Crystal record: ZrPt7Ge2 (I4/mmm)

The starting structure is a guess, made by putting other elements into another crystal's structure, and relaxing or resizing it with learned potentials.

Method
We optimised the atoms and lattice with plane-wave r2SCAN in our DFT code, keeping the symmetry. For comparison we relaxed it with PBEsol (our DFT code) and the machine-learned potential MACE-MPA-0.

Computing times, on virtual CPUs of a shared AMD EPYC server
Method | k-points | One run
r2SCAN (our DFT code) | 8×8×8 | 79 s on 1 CPU
r2SCAN (VASP) | 8×8×8 | not given
PBEsol (our DFT code) | 8×8×8 | 61 s on 1 CPU
mBEEF (VASP) | 8×8×8 | not given
r2SCAN+D3(BJ) (our DFT code) | 8×8×8 | 57 s on 1 CPU
HSE06 (our DFT code) | 8×8×8 | 48 s on 16 CPUs
MACE-MPA-0 | n/a | under 1 s on 1 CPU
One run is the wall time to compute the 10-atom cell from scratch, at fixed geometry with those k-points, plus any analysis of its bands, orbitals and charges, which differs between methods.

The density of states is a broadened average over interpolated bands, and can be 20% or more from the value at the Fermi level itself.

Structure
The crystal is tetragonal (I4/mmm). Its primitive cell in fractional coordinates:
a, b, c = 4.028, 4.028, 10.533 Å; α, β, γ = 101.02°, 78.98°, 90°
Ge 0.3254 0.6746 0.3492
Ge 0.6746 0.3254 0.6508
Zr 0 0 0
Pt 0.5 0.5 0
Pt 0.75 0.75 0.5
Pt 0.25 0.25 0.5
Pt 0.5992 0.9008 0.8017
Pt 0.4008 0.0992 0.1983
Pt 0.0992 0.4008 0.8017
Pt 0.9008 0.5992 0.1983

Stability
At 0 K, PBEsol finds no imaginary vibration at the zone centre.

Properties
Property | r2SCAN | PBEsol | MACE-MPA-0
Formation energy (eV/atom) | −0.730 | −0.690 | −0.686
Volume per atom (Å³) | 16.45 | 16.21 | 16.71
Bulk modulus (GPa) | n/a | 218 | 193
Density of states at E_F (states/eV per atom) | 0.25 | 0.27 | n/a
Shear modulus (GPa) | n/a | 75 | 59
Debye temperature from elasticity (K) | n/a | 283 | 252
Highest phonon at Γ (cm⁻¹) | n/a | 261 | 239

It has no band gap in r2SCAN. It has none in HSE06 either.